Relaxed surfaces of Mn3Sn2Pd5 (R-3m)

Miller indices refer to the conventional cell with roughly a = 4.5 Å, c = 27.6 Å. A slab's termination, or an adsorbate's site, needn't be the most stable one. Unless it was free, the lattice is the bulk crystal's, which may come from another functional.

A (2 0 -2 11) slab (24 Mn, 40 Pd and 16 Sn atoms, net moment 0.6 μB), relaxed in r2SCAN with the first 32 atoms held:
80
Lattice="4.4923 0 0 -2.2461 23.2731 0 0 0 27.6197" pbc="T T F"
Sn 2.246 4.535 11.401
Pd 2.246 12.783 11.568
Mn 2.246 21.01 11.751
Pd 0 6.06 11.859
Mn 0 14.307 12.026
Pd 0 22.555 12.194
Mn 2.246 7.605 12.302
Pd 2.246 15.832 12.485
Sn 0 0.807 12.652
Pd 0 9.085 12.795
Sn 0 17.364 12.938
Pd 2.246 2.339 13.105
Mn 2.246 10.565 13.288
Pd 2.246 18.889 13.396
Mn 0 3.863 13.563
Pd 0 12.11 13.731
Mn 0 20.434 13.839
Pd 2.246 5.388 14.022
Sn 2.246 13.636 14.189
Pd 2.246 21.914 14.332
Sn 0 6.919 14.475
Pd 0 15.167 14.642
Mn 2.246 0.121 14.825
Pd 2.246 8.445 14.933
Mn 2.246 16.692 15.1
Pd 0 1.666 15.268
Mn 0 9.99 15.376
Pd 0 18.216 15.559
Sn 2.246 3.191 15.726
Pd 2.246 11.47 15.869
Sn 2.246 19.748 16.012
Pd 0 4.723 16.179
Mn 2.246 5.915 7.356
Pd 0 7.444 7.792
Sn 2.246 8.978 7.885
Pd 2.246 0.804 8.146
Sn 0 2.24 8.248
Pd 0 10.338 8.618
Pd 2.246 3.676 8.838
Mn 2.246 11.92 8.944
Mn 0 18.659 8.896
Mn 0 5.209 9.185
Pd 2.246 20.168 9.311
Sn 0 21.721 9.437
Pd 0 13.415 9.537
Sn 2.246 14.986 9.735
Pd 2.246 6.759 9.77
Pd 2.246 23.234 9.958
Mn 0 8.196 10.273
Pd 0 16.422 10.356
Mn 2.246 1.482 10.565
Pd 2.246 9.697 10.63
Mn 2.246 17.967 10.724
Pd 0 3.002 10.94
Sn 0 11.246 11.116
Pd 0 19.564 11.307
Mn 0 12.965 16.259
Pd 0 21.286 16.484
Mn 2.246 6.224 16.604
Pd 2.246 14.581 16.815
Mn 2.246 22.801 16.868
Pd 0 7.744 17.031
Pd 2.246 0.947 17.359
Sn 0 16.078 17.422
Pd 2.246 17.617 17.599
Sn 2.246 9.372 17.681
Mn 0 2.46 17.787
Pd 0 10.851 17.97
Mn 0 19.111 18.201
Pd 2.246 4.088 18.344
Mn 2.246 12.345 18.402
Pd 2.246 20.692 18.517
Pd 0 13.691 18.623
Sn 0 5.561 18.956
Pd 2.246 7.095 19.064
Sn 0 22.051 19.231
Pd 0 0.314 19.38
Mn 0 8.589 19.506
Mn 2.246 1.81 19.868
Pd 0 3.163 20.152

A (10-14) slab (24 Mn, 40 Pd and 16 Sn atoms), relaxed in r2SCAN:
80
Lattice="4.4923 0 0 0 21.1135 0 0 0 28.4892" pbc="T T F"
Pd 0 8.255 7.527
Pd 0 18.812 7.527
Sn 2.246 9.666 7.783
Sn 2.246 20.223 7.783
Mn 0 5.835 8.537
Mn 0 16.392 8.537
Pd 0 0.434 8.673
Pd 0 10.99 8.673
Mn 2.246 1.902 9.127
Mn 2.246 12.459 9.127
Pd 2.246 7.241 9.157
Pd 2.246 17.797 9.157
Pd 0 3.292 9.889
Pd 0 13.848 9.889
Mn 0 8.604 10.01
Mn 0 19.161 10.01
Sn 2.246 4.737 10.205
Sn 2.246 15.294 10.205
Pd 2.246 10.099 10.576
Pd 2.246 20.656 10.576
Pd 0 6.176 11.172
Pd 0 16.732 11.172
Sn 0 0.942 11.29
Sn 0 11.499 11.29
Mn 2.246 7.709 11.797
Mn 2.246 18.265 11.797
Pd 2.246 2.42 11.887
Pd 2.246 12.977 11.887
Mn 0 3.814 12.611
Pd 0 9.083 12.626
Mn 0 14.371 12.611
Pd 0 19.639 12.626
Pd 2.246 5.26 12.971
Pd 2.246 15.816 12.971
Mn 2.246 10.518 13.257
Mn 2.246 21.075 13.257
Sn 0 6.616 13.893
Sn 0 17.172 13.893
Pd 0 1.436 14.001
Pd 0 11.993 14.001
Pd 2.246 8.122 14.489
Pd 2.246 18.679 14.489
Sn 2.246 2.943 14.596
Sn 2.246 13.499 14.596
Mn 0 9.597 15.232
Mn 0 20.154 15.232
Pd 0 4.298 15.518
Pd 0 14.855 15.518
Pd 2.246 0.476 15.864
Mn 2.246 5.744 15.878
Pd 2.246 11.032 15.864
Mn 2.246 16.3 15.878
Pd 0 7.138 16.602
Pd 0 17.695 16.602
Mn 0 1.849 16.692
Mn 0 12.406 16.692
Sn 2.246 8.616 17.2
Sn 2.246 19.173 17.2
Pd 2.246 3.382 17.317
Pd 2.246 13.939 17.317
Pd 0 10.016 17.913
Pd 0 20.572 17.913
Sn 0 4.821 18.284
Sn 0 15.378 18.284
Mn 2.246 0.954 18.479
Mn 2.246 11.511 18.479
Pd 2.246 6.266 18.601
Pd 2.246 16.823 18.601
Pd 0 2.317 19.333
Pd 0 12.874 19.333
Mn 0 7.656 19.362
Mn 0 18.213 19.362
Pd 2.246 9.124 19.816
Pd 2.246 19.681 19.816
Mn 2.246 3.723 19.953
Mn 2.246 14.279 19.953
Sn 0 10.448 20.707
Sn 0 21.005 20.707
Pd 2.246 1.303 20.962
Pd 2.246 11.86 20.962

A (10-11) slab (18 Mn, 30 Pd and 12 Sn atoms), relaxed in r2SCAN:
60
Lattice="4.4923 0 0 0 18.5709 0 0 0 25.8369" pbc="T T F"
Mn 2.246 9.251 7.421
Pd 2.246 6.501 7.824
Pd 0 15.686 7.848
Mn 2.246 3.877 7.991
Mn 0 13.091 8.076
Pd 2.246 1.056 8.49
Pd 0 10.323 8.494
Sn 0 7.642 8.571
Sn 2.246 16.918 8.558
Pd 0 4.948 9.053
Pd 2.246 14.247 9.11
Sn 0 2.247 9.172
Sn 2.246 11.566 9.299
Pd 0 18.082 9.732
Pd 2.246 8.782 10.031
Mn 2.246 5.997 10.326
Mn 0 15.272 10.324
Pd 2.246 3.312 10.544
Pd 0 12.594 10.701
Mn 2.246 0.538 11.018
Mn 0 9.836 11.146
Pd 0 7.143 11.38
Pd 2.246 16.432 11.368
Mn 0 4.464 11.72
Mn 2.246 13.755 11.762
Pd 0 1.742 11.911
Pd 2.246 11.055 12.051
Sn 0 17.532 12.448
Sn 2.246 8.209 12.646
Pd 2.246 5.457 12.917
Pd 0 14.743 12.918
Sn 2.246 2.707 13.191
Sn 0 11.954 13.388
Pd 2.246 18.431 13.785
Pd 0 9.173 13.927
Mn 0 6.451 14.115
Mn 2.246 15.732 14.074
Pd 0 3.773 14.457
Pd 2.246 13.054 14.469
Mn 0 1.08 14.691
Mn 2.246 10.377 14.819
Pd 0 16.894 15.136
Pd 2.246 7.603 15.293
Mn 2.246 4.919 15.51
Mn 0 14.215 15.513
Pd 2.246 2.135 15.806
Pd 0 11.405 16.105
Sn 2.246 17.922 16.537
Sn 0 8.668 16.666
Pd 2.246 15.241 16.728
Pd 0 5.967 16.783
Pd 0 0.592 17.343
Sn 0 3.273 17.266
Pd 2.246 9.86 17.348
Sn 2.246 12.569 17.278
Mn 2.246 7.039 17.845
Mn 0 16.395 17.762
Pd 2.246 4.415 18.012
Pd 0 13.8 17.989
Mn 2.246 1.664 18.417

A (01-15) slab (24 Mn, 40 Pd and 16 Sn atoms), relaxed in r2SCAN with the first 40 atoms held:
80
Lattice="4.4923 0 0 0 22.5016 0 0 0 25.4506" pbc="T T F"
Pd 2.246 0.02 10.332
Pd 0 2.252 10.319
Pd 2.246 4.517 10.33
Pd 0 6.774 10.334
Pd 2.246 9.039 10.345
Pd 0 11.271 10.332
Pd 2.246 13.503 10.319
Pd 0 15.768 10.33
Pd 2.246 18.025 10.334
Pd 0 20.29 10.345
Sn 2.246 2.26 11.912
Mn 0 4.524 11.922
Sn 2.246 6.789 11.932
Mn 2.246 11.232 11.892
Sn 0 13.511 11.912
Mn 2.246 15.775 11.922
Sn 0 18.039 11.932
Mn 0 22.483 11.892
Mn 0 9.067 11.952
Mn 2.246 20.318 11.952
Pd 2.246 0.01 13.499
Pd 0 2.275 13.509
Pd 2.246 4.532 13.514
Pd 0 6.797 13.524
Pd 2.246 9.029 13.512
Pd 0 11.261 13.499
Pd 2.246 13.526 13.509
Pd 0 15.783 13.514
Pd 2.246 18.048 13.524
Pd 0 20.28 13.512
Sn 0 0.018 15.091
Mn 2.246 2.282 15.101
Sn 0 4.547 15.111
Mn 2.246 6.825 15.131
Mn 0 8.99 15.071
Sn 2.246 11.269 15.091
Mn 0 13.533 15.101
Sn 2.246 15.797 15.111
Mn 0 18.076 15.131
Mn 2.246 20.241 15.071
Pd 2.246 0.073 7.276
Pd 0 2.204 7.291
Pd 2.246 4.497 7.259
Pd 0 6.786 7.271
Pd 2.246 9.032 7.274
Pd 0 11.324 7.276
Pd 2.246 13.455 7.291
Pd 0 15.747 7.259
Pd 2.246 18.037 7.271
Pd 0 20.283 7.274
Mn 0 0.042 8.721
Mn 2.246 2.226 8.694
Sn 0 4.507 8.652
Mn 2.246 6.766 8.673
Sn 0 9.052 8.673
Mn 2.246 11.293 8.721
Mn 0 13.477 8.694
Sn 2.246 15.758 8.652
Mn 0 18.017 8.673
Sn 2.246 20.302 8.673
Pd 2.246 0.026 16.723
Pd 0 2.248 16.695
Pd 2.246 4.58 16.749
Pd 0 6.775 16.72
Pd 2.246 9.05 16.673
Pd 0 11.276 16.723
Pd 2.246 13.499 16.695
Pd 0 15.831 16.749
Pd 2.246 18.026 16.72
Pd 0 20.301 16.673
Mn 2.246 6.862 18.128
Mn 0 18.113 18.128
Mn 0 0.018 18.222
Mn 0 4.479 18.178
Mn 2.246 11.269 18.222
Mn 2.246 15.73 18.178
Sn 2.246 2.291 18.378
Sn 0 9.018 18.383
Sn 0 13.541 18.378
Sn 2.246 20.269 18.383

A (10-11) slab (18 Mn, 30 Pd and 12 Sn atoms), relaxed in r2SCAN with the first 24 atoms held:
60
Lattice="4.4923 0 0 0 18.5709 0 0 0 25.4485" pbc="T T F"
Pd 2.246 3.297 10.604
Pd 0 12.582 10.604
Mn 2.246 0.543 10.992
Mn 0 9.829 10.992
Pd 0 7.075 11.381
Pd 2.246 16.361 11.381
Mn 0 4.418 11.755
Mn 2.246 13.703 11.755
Pd 0 1.639 12.147
Pd 2.246 10.924 12.147
Sn 2.246 8.172 12.536
Sn 0 17.457 12.536
Pd 2.246 5.458 12.918
Pd 0 14.743 12.918
Sn 2.246 2.744 13.301
Sn 0 12.029 13.301
Pd 0 9.277 13.689
Pd 2.246 18.562 13.689
Mn 0 6.498 14.081
Mn 2.246 15.783 14.081
Pd 0 3.84 14.456
Pd 2.246 13.125 14.456
Mn 0 1.087 14.845
Mn 2.246 10.372 14.845
Mn 2.246 9.221 7.325
Mn 0 18.506 7.325
Pd 2.246 6.436 7.804
Pd 0 15.722 7.804
Mn 2.246 3.785 7.999
Mn 0 13.07 7.999
Pd 2.246 1.018 8.36
Pd 0 10.304 8.36
Sn 0 7.605 8.516
Sn 2.246 16.89 8.516
Pd 0 4.917 9.075
Pd 2.246 14.203 9.075
Sn 0 2.224 9.307
Sn 2.246 11.509 9.307
Pd 2.246 8.736 9.922
Pd 0 18.021 9.922
Mn 2.246 5.956 10.305
Mn 0 15.241 10.305
Pd 2.246 7.641 15.196
Pd 0 16.926 15.196
Mn 2.246 4.955 15.523
Mn 0 14.24 15.523
Pd 2.246 2.155 16.037
Pd 0 11.441 16.037
Sn 0 8.704 16.523
Sn 2.246 17.989 16.523
Pd 0 5.997 16.75
Pd 2.246 15.282 16.75
Pd 0 0.57 17.34
Sn 0 3.297 17.251
Pd 2.246 9.856 17.34
Sn 2.246 12.583 17.251
Mn 2.246 7.08 17.78
Mn 0 16.366 17.78
Pd 2.246 4.502 17.999
Pd 0 13.788 17.999
